Relaxed surfaces of AgAlS2 (P3m1)

Miller indices refer to the conventional cell with roughly a = 3.5 Å, c = 6.8 Å. A slab's termination, or an adsorbate's site, needn't be the most stable one. Unless it was free, the lattice is the bulk crystal's, which may come from another functional.

A (10-11) slab (6 Ag, 6 Al and 12 S atoms), relaxed in r2SCAN with the first 8 atoms held:
24
Lattice="3.5172 0 0 1.7586 7.4982 0 0 0 29.3014" pbc="T T F"
S 3.517 1.559 12.767
Al 1.759 0.013 13.191
S 1.759 5.823 13.551
Ag 3.517 3.774 13.751
S 1.759 0.321 15.55
Al 1.759 6.274 15.974
S 3.517 4.586 16.334
Ag 1.759 2.537 16.535
S 3.517 3.958 7.046
Al 1.759 2.675 7.824
Ag 3.517 6.261 7.89
S 3.517 0.872 7.968
S 1.759 2.892 10.116
Ag 1.759 5.317 10.212
Al 3.517 1.304 10.34
S 3.517 7.144 10.784
S 1.759 6.559 18.409
Al 3.517 5.01 18.714
S 1.759 3.304 19.066
Ag 3.517 1.221 19.521
Al 1.759 3.627 21.337
S 3.517 5.238 21.265
Ag 1.759 0.164 21.624
S 3.517 2.157 22.067

A (11-20) slab (7 Ag, 7 Al and 14 S atoms), relaxed in r2SCAN with the first 12 atoms held:
28
Lattice="6.0919 0 0 0 6.8517 0 0 0 24.9515" pbc="T T F"
S 4.061 1.778 10.717
Al 2.031 3.174 10.717
S 0 4.414 10.717
Ag 0 6.838 10.717
S 1.015 1.778 12.476
Al 5.077 3.174 12.476
S 3.046 4.414 12.476
Ag 3.046 6.838 12.476
S 4.061 1.778 14.234
Al 2.031 3.174 14.234
S 0 4.414 14.234
Ag 0 6.838 14.234
S 0.245 4.361 6.931
S 3.893 2.024 6.993
Al 2.089 3.234 7.562
Ag 0.671 6.487 7.928
Ag 3.574 0.046 8.399
Al 5.091 3.229 8.721
S 0.902 1.814 8.943
S 3.175 4.581 9.038
S 3.175 4.581 15.914
S 0.902 1.814 16.009
Al 5.091 3.229 16.231
Ag 3.574 0.046 16.552
Ag 0.671 6.487 17.024
Al 2.089 3.234 17.39
S 3.893 2.024 17.959
S 0.245 4.361 18.02

A (10-11) slab (12 Ag, 12 Al and 24 S atoms), relaxed in r2SCAN with the first 24 atoms held:
48
Lattice="3.5172 0 0 0 14.9965 0 0 0 31.0999" pbc="T T F"
S 1.759 2.796 11.782
S 0 10.294 11.782
Al 0 1.251 12.206
Al 1.759 8.749 12.206
S 0 7.06 12.566
S 1.759 14.558 12.566
Ag 1.759 5.011 12.767
Ag 0 12.51 12.767
S 0 1.559 14.565
S 1.759 9.057 14.565
Al 1.759 0.013 14.989
Al 0 7.512 14.989
S 1.759 5.823 15.35
S 0 13.321 15.35
Ag 0 3.774 15.55
Ag 1.759 11.272 15.55
S 1.759 0.321 17.348
S 0 7.82 17.348
Al 1.759 6.274 17.773
Al 0 13.773 17.773
S 0 4.586 18.133
S 1.759 12.084 18.133
Ag 1.759 2.537 18.333
Ag 0 10.035 18.333
Ag 0 13.62 8.622
S 1.759 11.433 8.694
S 0 3.955 8.766
Al 1.759 2.614 9.479
Al 0 9.913 9.524
S 0 0.876 9.61
S 1.759 8.34 9.692
Ag 0 5.736 10.42
Ag 1.759 12.957 10.657
S 0 14.069 20.144
S 1.759 6.531 20.184
Al 0 4.991 20.673
Al 1.759 12.483 20.676
S 1.759 3.259 20.795
S 0 10.843 20.793
Ag 0 1.13 21.435
Ag 1.759 8.145 21.982
S 0 5.21 23.017
S 1.759 12.718 23.043
Al 1.759 3.612 23.1
Al 0 10.968 23.116
Ag 1.759 0.1 23.529
S 0 2.111 23.842
S 1.759 9.649 23.848

A (20-21) slab (14 Ag, 14 Al and 28 S atoms), relaxed in r2SCAN with the first 20 atoms held:
56
Lattice="7.0343 0 0 1.7586 14.0378 0 0 0 24.7303" pbc="T T F"
Ag 1.759 6.015 10.699
Ag 5.276 6.015 10.699
Al 3.517 2.217 10.896
Al 7.034 2.217 10.896
S 1.759 0.634 11.584
S 5.276 0.634 11.584
S 1.759 10.336 11.66
S 5.276 10.336 11.66
Ag 1.759 12.703 12.186
Ag 5.276 12.703 12.186
Al 3.517 8.906 12.382
Al 7.034 8.906 12.382
S 3.517 2.987 13.147
S 7.034 2.987 13.147
S 1.759 7.322 13.07
S 5.276 7.322 13.07
Ag 3.517 5.354 13.673
Ag 7.034 5.354 13.673
Al 1.759 1.557 13.869
Al 5.276 1.557 13.869
S 3.454 4.156 7.021
S 6.971 4.156 7.021
Al 1.704 3.014 8.051
Al 5.221 3.014 8.051
Ag 3.53 6.121 8.377
Ag 7.047 6.121 8.377
S 3.159 10.866 8.385
S 6.676 10.866 8.385
S 3.562 1.376 8.57
S 7.079 1.376 8.57
Ag 2.693 13.184 8.914
Ag 6.21 13.184 8.914
Al 1.416 9.908 9.435
Al 4.934 9.908 9.435
S 3.769 7.98 9.945
S 7.286 7.98 9.945
S 1.777 3.68 10.266
S 5.294 3.68 10.266
S 1.755 14.002 14.428
S 5.272 14.002 14.428
S 3.496 9.624 14.748
S 7.013 9.624 14.748
Al 1.709 8.033 15.273
Al 5.227 8.033 15.273
Ag 3.431 11.735 15.912
Ag 6.949 11.735 15.912
S 1.822 2.292 16.208
S 5.339 2.292 16.208
S 3.42 6.817 16.236
S 6.938 6.817 16.236
Ag 2.735 4.506 16.256
Ag 6.252 4.506 16.256
Al 3.388 0.551 16.649
Al 6.905 0.551 16.649
S 3.378 13.445 17.622
S 6.896 13.445 17.622

A (10-10) slab (5 Ag, 5 Al and 10 S atoms), relaxed in r2SCAN with the first 7 atoms held:
20
Lattice="3.5172 0 0 0 6.8517 0 0 0 28.6145" pbc="T T F"
S 1.759 1.778 12.277
S 0 4.414 13.292
Ag 0 6.838 13.292
Al 1.759 3.174 14.307
S 0 1.778 15.323
S 1.759 4.414 16.338
Ag 1.759 6.838 16.338
S 0 4.306 7.03
Ag 0 6.432 8.144
Al 1.759 3.369 8.221
S 0 1.805 9.022
S 1.759 4.393 10.284
Ag 1.759 6.807 10.554
Al 0 3.159 11.334
Al 0 3.201 17.487
S 1.759 1.741 18.226
S 0 4.282 19.586
Al 1.759 2.697 20.35
Ag 0 6.527 20.351
S 0 1.749 21.526

A (10-11) slab (18 Ag, 18 Al and 36 S atoms), relaxed in r2SCAN with the first 36 atoms held:
72
Lattice="7.7017 0 0 -2.4093 10.2727 0 0 0 31.0999" pbc="T T F"
S 2.321 2.351 11.782
S 1.518 5.775 11.782
S 0.714 9.199 11.782
Al 1.218 0.286 12.206
Al 0.415 3.71 12.206
Al -0.388 7.134 12.206
S 6.874 1.612 12.566
S 6.071 5.036 12.566
S 5.268 8.461 12.566
Ag 4.477 2.856 12.767
Ag 3.674 6.281 12.767
Ag 2.871 9.705 12.767
S 1.518 0.356 14.565
S 0.714 3.78 14.565
S -0.089 7.204 14.565
Al -0.388 1.715 14.989
Al -1.192 5.139 14.989
Al -1.995 8.564 14.989
S 5.268 3.042 15.35
S 4.464 6.466 15.35
S 3.661 9.89 15.35
Ag 3.674 0.862 15.55
Ag 2.871 4.286 15.55
Ag 2.068 7.71 15.55
S -0.089 1.786 17.348
S -0.892 5.21 17.348
S -1.695 8.634 17.348
Al 5.707 3.145 17.773
Al 4.904 6.569 17.773
Al 4.101 9.993 17.773
S 4.464 1.047 18.133
S 3.661 4.471 18.133
S 2.858 7.896 18.133
Ag 2.068 2.291 18.333
Ag 1.265 5.716 18.333
Ag 0.462 9.14 18.333
S 3.758 0.883 8.701
S 2.156 7.734 8.702
S 2.956 4.313 8.757
Ag 5.644 2.316 9.332
Ag 4.501 7.231 9.278
Al 2.02 2.285 9.517
Al 1.233 5.707 9.505
Al 0.422 9.14 9.524
Ag 3.677 9.862 9.491
S 0.811 0.191 9.68
S -0.018 3.595 9.709
S -0.794 7.053 9.682
Ag 4.609 4.682 10.533
S 5.997 3.22 20.157
S 5.158 6.637 20.177
S 4.371 10.066 20.203
Al 4.869 1.156 20.601
Al 4.061 4.534 20.607
Al 3.258 8.01 20.647
S 2.829 2.444 20.811
S 2.016 5.844 20.808
S 1.207 9.271 20.816
Ag 0.341 3.915 21.291
Ag -0.553 7.399 21.376
Ag 0.64 0.046 22.037
S 5.104 1.194 23.004
S 4.247 4.59 23.035
S 3.46 8.03 23.04
Al 3.043 2.363 23.113
Al 2.287 5.944 23.107
Al 1.452 9.248 23.12
Ag 7.088 2.456 23.489
Ag 6.312 5.704 23.483
S 2.16 0.347 23.889
S 1.359 3.784 23.857
S 0.488 7.162 23.87
